Relaxed structures: P4/nmm LiOH(001) on R-3m CdCN2(01-12)

3 cells of LiOH(001) on 2 of CdCN2(01-12), with [100] along [2-1-10]; the film is strained by +0.8% and +0.3% in the plane and −0.6% along its normal. The learned potential PET-MAD placed the film on the substrate, for up to three pairs of terminations. DFT then relaxed up to 6 Å on each side of the interface, with the rest of the substrate held and the rest of the film rigid, and the same atoms of each slab alone.

The interface (14 C, 14 Cd, 30 H, 30 Li, 28 N and 30 O atoms), relaxed in r2SCAN+rVV10:
146
Lattice="3.5329 0 0 0 10.5452 0 0 0 51.84" pbc="T T F"
N 1.77 1.879 6.584
N 1.77 7.151 6.584
C 1.769 0.704 6.896
C 1.769 5.977 6.896
Cd 0.003 3.27 6.983
Cd 0.003 8.543 6.983
N 1.769 4.783 7.234
N 1.769 10.055 7.234
N 3.532 3.132 9.335
N 3.532 8.405 9.335
C 0 1.978 9.743
Cd 1.765 4.621 9.672
C 0 7.251 9.743
Cd 1.765 9.894 9.672
N 0.001 0.822 10.15
N 0.001 6.094 10.15
N 1.766 4.309 12.033
N 1.766 9.581 12.033
Cd 0 0.538 12.509
C 1.766 3.175 12.509
Cd 0 5.811 12.509
C 1.766 8.447 12.509
N 1.766 2.04 12.985
N 1.766 7.313 12.985
N 0 0.22 14.854
N 0 5.492 14.854
Cd 1.766 1.722 15.33
C 0 4.358 15.33
Cd 1.766 6.994 15.33
C 0 9.631 15.33
N 0 3.224 15.806
N 0 8.496 15.806
N 1.766 1.403 17.676
N 1.766 6.676 17.676
C 1.766 0.269 18.151
Cd 0 2.905 18.151
C 1.766 5.542 18.151
Cd 0 8.178 18.151
N 1.766 4.407 18.627
N 1.766 9.68 18.627
N 0.019 2.619 20.499
N 3.525 7.872 20.508
C 0.002 1.467 20.922
Cd 1.792 4.116 20.98
C 0.014 6.729 20.961
Cd 1.755 9.362 20.956
N 3.519 0.316 21.346
N 0.034 5.592 21.419
N 1.826 3.845 23.352
N 1.754 9.147 23.358
Cd 3.486 0.09 23.67
C 1.77 2.666 23.71
C 1.816 7.962 23.722
Cd 0.058 5.377 23.801
N 1.711 1.503 24.088
N 1.851 6.809 24.105
H 0.426 8.185 25.494
H 0.591 3.787 25.559
H 0.736 1.351 25.778
O 0.352 4.515 26.145
O 0.368 8.272 26.447
O 0.386 1.188 26.666
Li 2.149 4.605 27.037
Li 0.403 6.416 27.016
Li 2.152 8.195 27.202
Li 2.172 1.156 27.449
Li 0.399 9.944 27.354
Li 0.364 2.9 27.507
O 2.167 6.32 27.852
O 2.139 3.028 28.177
O 2.172 9.895 28.197
H 2.165 6.271 28.812
H 2.123 3.163 29.128
H 2.165 9.822 29.154
H 0.446 1.078 29.546
H 0.422 4.688 29.543
H 0.426 8.204 29.544
O 0.435 1.144 30.504
O 0.435 4.659 30.504
O 0.435 8.174 30.504
Li 2.201 1.144 31.337
Li 0.435 2.902 31.341
Li 2.201 4.659 31.337
Li 0.435 6.417 31.341
Li 2.201 8.174 31.337
Li 0.435 9.932 31.341
O 2.201 2.902 32.174
O 2.201 6.417 32.174
O 2.201 9.932 32.174
H 2.201 2.902 33.138
H 2.201 6.417 33.138
H 2.201 9.932 33.138
H 0.435 1.144 33.603
H 0.435 4.659 33.603
H 0.435 8.174 33.603
O 0.435 1.144 34.567
O 0.435 4.659 34.567
O 0.435 8.174 34.567
Li 2.201 1.144 35.4
Li 0.435 2.902 35.404
Li 2.201 4.659 35.4
Li 0.435 6.417 35.404
Li 2.201 8.174 35.4
Li 0.435 9.932 35.404
O 2.201 2.902 36.237
O 2.201 6.417 36.237
O 2.201 9.932 36.237
H 2.201 2.902 37.201
H 2.201 6.417 37.201
H 2.201 9.932 37.201
H 0.435 1.144 37.666
H 0.435 4.659 37.666
H 0.435 8.174 37.666
O 0.435 1.144 38.63
O 0.435 4.659 38.63
O 0.435 8.174 38.63
Li 2.201 1.144 39.463
Li 0.435 2.902 39.467
Li 2.201 4.659 39.463
Li 0.435 6.417 39.467
Li 2.201 8.174 39.463
Li 0.435 9.932 39.467
O 2.201 2.902 40.3
O 2.201 6.417 40.3
O 2.201 9.932 40.3
H 2.193 2.896 41.259
H 2.193 6.411 41.259
H 2.193 9.926 41.259
H 0.426 1.131 41.719
H 0.426 4.646 41.719
H 0.426 8.161 41.719
O 0.44 1.14 42.678
O 0.44 4.655 42.678
O 0.44 8.17 42.678
Li 2.204 1.139 43.508
Li 0.437 2.897 43.519
Li 2.204 4.654 43.508
Li 0.437 6.412 43.519
Li 2.204 8.169 43.508
Li 0.437 9.928 43.519
O 2.205 2.896 44.347
O 2.205 6.411 44.347
O 2.205 9.926 44.347
H 2.2 2.892 45.303
H 2.2 6.407 45.303
H 2.2 9.922 45.303

The strained slab of P4/nmm LiOH(001) alone (30 H, 30 Li and 30 O atoms), relaxed in r2SCAN+rVV10:
90
Lattice="3.5329 0 0 0 10.5452 0 0 0 33.6" pbc="T T F"
H 0.45 1.147 6.875
H 0.451 4.659 6.872
H 0.451 8.18 6.874
O 0.452 1.149 7.833
O 0.451 4.662 7.83
O 0.451 8.18 7.832
Li 2.217 1.149 8.659
Li 0.452 2.906 8.668
Li 2.218 4.664 8.655
Li 0.451 6.421 8.664
Li 2.217 8.18 8.658
Li 0.451 9.936 8.668
O 2.219 2.907 9.498
O 2.218 6.421 9.496
O 2.218 9.937 9.499
H 2.212 2.904 10.459
H 2.212 6.415 10.457
H 2.212 9.932 10.46
H 0.44 1.136 10.944
H 0.44 4.651 10.944
H 0.44 8.166 10.944
O 0.446 1.14 11.905
O 0.446 4.655 11.905
O 0.446 8.17 11.905
Li 2.213 1.14 12.738
Li 0.446 2.897 12.742
Li 2.213 4.655 12.738
Li 0.446 6.412 12.742
Li 2.213 8.17 12.738
Li 0.446 9.928 12.742
O 2.213 2.897 13.574
O 2.213 6.413 13.574
O 2.213 9.928 13.574
H 2.213 2.897 14.538
H 2.213 6.412 14.538
H 2.213 9.928 14.538
H 0.446 1.14 15.004
H 0.446 4.655 15.004
H 0.446 8.17 15.004
O 0.446 1.14 15.968
O 0.446 4.655 15.968
O 0.446 8.17 15.968
Li 2.213 1.14 16.8
Li 0.446 2.897 16.805
Li 2.213 4.655 16.8
Li 0.446 6.412 16.805
Li 2.213 8.17 16.8
Li 0.446 9.928 16.805
O 2.213 2.897 17.637
O 2.213 6.413 17.637
O 2.213 9.928 17.637
H 2.213 2.897 18.601
H 2.213 6.412 18.601
H 2.213 9.928 18.601
H 0.446 1.14 19.067
H 0.446 4.655 19.067
H 0.446 8.17 19.067
O 0.446 1.14 20.031
O 0.446 4.655 20.031
O 0.446 8.17 20.031
Li 2.213 1.14 20.863
Li 0.446 2.897 20.868
Li 2.213 4.655 20.863
Li 0.446 6.412 20.868
Li 2.213 8.17 20.863
Li 0.446 9.928 20.868
O 2.213 2.897 21.7
O 2.213 6.413 21.7
O 2.213 9.928 21.7
H 2.204 2.892 22.66
H 2.204 6.407 22.66
H 2.204 9.922 22.66
H 0.438 1.127 23.119
H 0.438 4.642 23.119
H 0.438 8.157 23.119
O 0.451 1.136 24.079
O 0.451 4.651 24.079
O 0.451 8.166 24.079
Li 2.215 1.135 24.909
Li 0.449 2.893 24.92
Li 2.215 4.65 24.909
Li 0.449 6.408 24.92
Li 2.215 8.165 24.909
Li 0.449 9.923 24.92
O 2.217 2.892 25.747
O 2.217 6.407 25.747
O 2.217 9.922 25.747
H 2.212 2.887 26.704
H 2.212 6.402 26.704
H 2.212 9.918 26.704
